Relaxed crystal structures

K2Li4UO6 (P-3m1), relaxed in r2SCAN:
{"group": "P-3m1", "cell": {"a": 6.038, "c": 5.587}, "sites": [["K", "2d", "1/3", "2/3", 0.0387], ["Li", "1a", 0, 0, 0], ["Li", "3f", 0.5, 0, 0.5], ["U", "1b", 0, 0, 0.5], ["O", "6i", 0.1648, 0.8352, 0.7064]]}

KLiCrO4 (P63), relaxed in r2SCAN:
{"group": "P6_3", "cell": {"a": 5.253, "c": 9.037}, "sites": [["K", "2a", 0, 0, 0], ["Cr", "2b", "1/3", "2/3", 0.2956], ["Li", "2b", "1/3", "2/3", 0.6869], ["O", "2b", "1/3", "2/3", 0.4771], ["O", "6c", 0.3299, 0.3691, 0.2381]]}

Li8Cr2O9 (P-1), relaxed in r2SCAN:
{"group": "P-1", "cell": {"a": 5.277, "b": 5.808, "c": 7.528, "alpha": 69.02, "beta": 96.39, "gamma": 121.04}, "sites": [["O", "1a", 0, 0, 0], ["Cr", "2i", 0.7024, 0.2598, 0.3251], ["O", "2i", 0.5684, 0.105, 0.1565], ["O", "2i", 0.0747, 0.483, 0.2186], ["O", "2i", 0.651, 0.5137, 0.3438], ["O", "2i", 0.7676, 0.0489, 0.5353], ["Li", "2i", 0.2223, 0.2996, 0.4481], ["Li", "2i", 0.4126, 0.2134, 0.8932], ["Li", "2i", 0.9742, 0.2742, 0.0447], ["Li", "2i", 0.1259, 0.8473, 0.2348]]}

Li8O(AsO4)2 (P-1), relaxed in r2SCAN:
{"group": "P-1", "cell": {"a": 5.589, "b": 5.686, "c": 7.386, "alpha": 69.63, "beta": 101.7, "gamma": 116.04}, "sites": [["O", "1a", 0, 0, 0], ["As", "2i", 0.7466, 0.2899, 0.3169], ["O", "2i", 0.578, 0.1176, 0.1514], ["O", "2i", 0.0564, 0.4844, 0.224], ["O", "2i", 0.6172, 0.499, 0.3342], ["O", "2i", 0.798, 0.0768, 0.529], ["Li", "2i", 0.2606, 0.3049, 0.4505], ["Li", "2i", 0.3564, 0.1839, 0.8992], ["Li", "2i", 0.9816, 0.2787, 0.0431], ["Li", "2i", 0.1907, 0.8778, 0.2299]]}

Li4Cr5O10 (R-3m), relaxed in r2SCAN:
{"group": "R-3m", "cell": {"a": 2.915, "c": 70.673}, "sites": [["Cr", "3a", 0, 0, 0], ["Cr", "6c", 0, 0, 0.734], ["Cr", "6c", 0, 0, 0.4686], ["Li", "6c", 0, 0, 0.367], ["Li", "6c", 0, 0, 0.1012], ["O", "6c", 0, 0, 0.6818], ["O", "6c", 0, 0, 0.0522], ["O", "6c", 0, 0, 0.4158], ["O", "6c", 0, 0, 0.786], ["O", "6c", 0, 0, 0.1474]]}

Li4Co3Cr2O10 (R-3m), relaxed in r2SCAN:
{"group": "R-3m", "cell": {"a": 2.85, "c": 69.644}, "sites": [["Co", "3a", 0, 0, 0], ["Co", "6c", 0, 0, 0.7329], ["Cr", "6c", 0, 0, 0.4677], ["Li", "6c", 0, 0, 0.3664], ["Li", "6c", 0, 0, 0.0993], ["O", "6c", 0, 0, 0.681], ["O", "6c", 0, 0, 0.0518], ["O", "6c", 0, 0, 0.4139], ["O", "6c", 0, 0, 0.7847], ["O", "6c", 0, 0, 0.1471]]}

Li4Cr5O11 (C2/m), relaxed in r2SCAN:
{"group": "C2/m", "cell": {"a": 9.732, "b": 2.865, "c": 13.168, "beta": 91.01}, "sites": [["Cr", "2a", 0, 0, 0], ["Cr", "4i", 0.0447, 0.5, 0.1871], ["Cr", "4i", 0.0889, 0, 0.387], ["O", "2c", 0, 0, 0.5], ["O", "4i", 0.9192, 0, 0.1381], ["O", "4i", 0.1259, 0.5, 0.0486], ["O", "4i", 0.9717, 0.5, 0.321], ["O", "4i", 0.1643, 0, 0.2363], ["O", "4i", 0.2017, 0.5, 0.4071], ["Li", "4i", 0.2724, 0, 0.0947], ["Li", "4i", 0.32, 0.5, 0.2905]]}

Li4Cr2Ti3O11 (C2/m), relaxed in r2SCAN:
{"group": "C2/m", "cell": {"a": 9.864, "b": 2.906, "c": 13.581, "beta": 92.26}, "sites": [["Ti", "2a", 0, 0, 0], ["Cr", "4i", 0.0507, 0.5, 0.1886], ["Ti", "4i", 0.094, 0, 0.3891], ["O", "2c", 0, 0, 0.5], ["O", "4i", 0.9239, 0, 0.1303], ["O", "4i", 0.1227, 0.5, 0.0456], ["O", "4i", 0.973, 0.5, 0.3149], ["O", "4i", 0.1716, 0, 0.2291], ["O", "4i", 0.2082, 0.5, 0.4052], ["Li", "4i", 0.2773, 0, 0.1081], ["Li", "4i", 0.3259, 0.5, 0.2976]]}
